Relaxed surfaces of Ti3Ni4Zn (R-3m)

Miller indices refer to the conventional cell with roughly a = 4.2 Å, c = 20.4 Å. A slab's termination, or an adsorbate's site, needn't be the most stable one. Unless it was free, the lattice is the bulk crystal's, which may come from another functional.

A (0001) slab (16 Ni, 12 Ti and 4 Zn atoms), relaxed in r2SCAN:
32
Lattice="4.1699 0 0 0 7.2225 0 0 0 28.4165" pbc="T T F"
Zn 0 7.194 7.59
Ni 0 4.817 8.445
Ni 2.085 1.119 8.453
Ti 0 2.389 8.921
Ti 2.085 5.978 8.916
Ni 2.085 3.561 10.009
Ni 0 0.055 10.18
Ti 0 4.804 10.735
Ti 2.085 1.201 10.785
Ni 0 2.435 11.492
Ni 2.085 5.976 11.486
Ti 2.085 3.61 12.612
Ti 0 7.214 12.63
Ni 2.085 1.201 13.266
Ni 0 4.806 13.254
Zn 0 2.413 14.208
Zn 2.085 6.013 14.209
Ni 0 0.003 15.151
Ni 2.085 3.62 15.163
Ti 2.085 1.212 15.787
Ti 0 4.816 15.804
Ni 0 2.45 16.931
Ni 2.085 5.991 16.924
Ti 0 0.003 17.631
Ti 2.085 3.622 17.682
Ni 2.085 1.149 18.236
Ni 0 4.865 18.408
Ti 0 2.448 19.501
Ti 2.085 6.037 19.496
Ni 0 0.085 19.963
Ni 2.085 3.61 19.972
Zn 2.085 1.233 20.827

A (0001) slab (8 Ni, 6 Ti and 2 Zn atoms, net moment 0.3 μB), relaxed in r2SCAN with the first 6 atoms held:
16
Lattice="4.1699 0 0 -2.085 3.6112 0 0 0 27.4662" pbc="T T F"
Ni 0 2.407 11.484
Ti 0 0 12.614
Ni 2.085 1.204 13.258
Zn 0 2.407 14.208
Ni 0 0 15.158
Ti 2.085 1.204 15.803
Zn 0 0 7.531
Ni 2.085 1.204 8.407
Ti 0 2.407 8.886
Ni 0 0 10.096
Ti 2.085 1.204 10.79
Ni 0 2.407 16.914
Ti 0 0 17.661
Ni 2.085 1.204 18.345
Ti 0 2.407 19.443
Ni 0 0 19.903

A (01-18) slab (20 Ni, 15 Ti and 5 Zn atoms), relaxed in r2SCAN:
40
Lattice="4.1699 0 0 0 11.8225 0 0 0 23.3275" pbc="T T F"
Ti 2.085 3.067 7.269
Ti 2.085 0.038 7.402
Ti 2.085 6.039 7.506
Ni 0 1.615 7.648
Ni 0 4.511 7.618
Zn 2.085 8.945 7.643
Ni 0 7.422 7.7
Ni 0 10.442 7.747
Ni 2.085 1.606 9.302
Ni 2.085 4.453 9.345
Ti 0 8.846 9.541
Ti 0 0.124 9.559
Ti 0 3.122 9.609
Zn 0 5.93 9.66
Ni 2.085 7.343 9.669
Ni 2.085 10.641 9.689
Ni 0 1.586 11.547
Ti 2.085 5.819 11.582
Ni 0 10.378 11.563
Ti 2.085 0.233 11.745
Zn 2.085 3.026 11.664
Ti 2.085 8.937 11.664
Ni 0 4.467 11.78
Ni 0 7.497 11.765
Ni 2.085 7.234 13.638
Zn 0 0.122 13.668
Ti 0 2.931 13.718
Ni 2.085 10.532 13.659
Ti 0 5.929 13.769
Ti 0 9.029 13.786
Ni 2.085 1.6 13.983
Ni 2.085 4.446 14.026
Ni 0 7.433 15.581
Ni 0 10.452 15.628
Ni 0 1.541 15.71
Ni 0 4.437 15.68
Zn 2.085 8.93 15.685
Ti 2.085 0.013 15.821
Ti 2.085 6.014 15.926
Ti 2.085 2.986 16.059

A (11-20) slab (20 Ni, 15 Ti and 5 Zn atoms), relaxed in r2SCAN:
40
Lattice="7.2225 0 0 2.4075 6.8582 0 0 0 23.0398" pbc="T T F"
Ti 0 0 7.205
Ti 2.424 1.825 7.341
Ti 7.206 5.033 7.341
Zn 4.815 3.429 7.385
Ni 7.23 2.485 7.521
Ni 2.4 4.374 7.521
Ni 4.819 0.792 7.551
Ni 4.811 6.066 7.551
Ni 1.118 0.717 9.301
Ni 8.512 6.142 9.301
Ti 3.611 0 9.438
Ti 5.996 1.827 9.434
Ni 3.505 2.457 9.415
Ni 6.125 4.401 9.415
Ti 3.634 5.031 9.434
Zn 1.204 3.429 9.478
Ti 0 0 11.52
Ni 4.838 0.701 11.52
Ti 2.371 1.815 11.52
Ni 7.169 2.492 11.52
Zn 4.815 3.429 11.52
Ni 2.461 4.366 11.52
Ti 7.259 5.043 11.52
Ni 4.792 6.157 11.52
Ti 3.611 0 13.602
Ti 5.996 1.827 13.606
Ni 3.505 2.457 13.625
Zn 1.204 3.429 13.562
Ni 6.125 4.401 13.625
Ti 3.634 5.031 13.606
Ni 1.118 0.717 13.739
Ni 8.512 6.142 13.739
Ni 4.819 0.792 15.489
Ni 7.23 2.485 15.519
Ni 2.4 4.374 15.519
Ni 4.811 6.066 15.489
Ti 2.424 1.825 15.698
Zn 4.815 3.429 15.655
Ti 7.206 5.033 15.698
Ti 0 0 15.835

A (01-15) slab (32 Ni, 24 Ti and 8 Zn atoms), relaxed in r2SCAN:
64
Lattice="4.1699 0 0 0 18.2494 0 0 0 25.557" pbc="T T F"
Ti 0 0.083 7.418
Ti 0 15.348 7.933
Ni 2.085 16.981 7.896
Ti 2.085 6.171 8.038
Ni 0 7.52 8.01
Ni 0 4.827 8.608
Ni 2.085 14.041 8.583
Zn 2.085 3.386 8.799
Zn 0 12.567 8.808
Ni 0 1.873 9.04
Ni 2.085 11.121 9.182
Ti 0 9.725 9.297
Ti 2.085 0.615 9.474
Ni 0 17.195 9.47
Ni 2.085 8.198 9.561
Ti 0 6.754 10.074
Ti 2.085 15.892 10.054
Ni 0 14.649 10.415
Ni 2.085 5.448 10.475
Ti 0 3.757 10.724
Ti 2.085 12.871 10.693
Ni 2.085 2.453 11.238
Ni 0 11.453 11.169
Zn 0 0.978 11.428
Ni 0 8.715 11.534
Zn 2.085 10.099 11.456
Ni 2.085 17.783 11.731
Ti 2.085 7.402 12.143
Ti 0 16.467 12.13
Ni 0 5.674 12.349
Ni 2.085 14.822 12.331
Ti 0 13.459 12.727
Ti 2.085 4.388 12.83
Ni 0 3.024 13.226
Ni 2.085 12.172 13.208
Ti 2.085 1.379 13.427
Ti 0 10.444 13.414
Ni 0 0.063 13.826
Ni 2.085 9.131 14.023
Zn 0 7.747 14.101
Zn 2.085 16.868 14.129
Ni 0 15.393 14.319
Ni 2.085 6.393 14.388
Ti 2.085 14.089 14.833
Ti 0 4.975 14.864
Ni 2.085 3.197 15.142
Ni 0 12.398 15.082
Ti 0 1.954 15.503
Ti 2.085 11.092 15.483
Ni 0 9.648 15.995
Ni 2.085 0.651 16.087
Ti 0 17.231 16.083
Ti 2.085 8.121 16.26
Ni 0 6.726 16.375
Ni 2.085 15.973 16.517
Zn 2.085 5.279 16.749
Zn 0 14.46 16.758
Ni 2.085 13.019 16.949
Ni 0 3.805 16.974
Ni 2.085 10.326 17.547
Ti 0 11.675 17.519
Ti 2.085 2.499 17.624
Ni 0 0.865 17.661
Ti 2.085 17.764 18.139
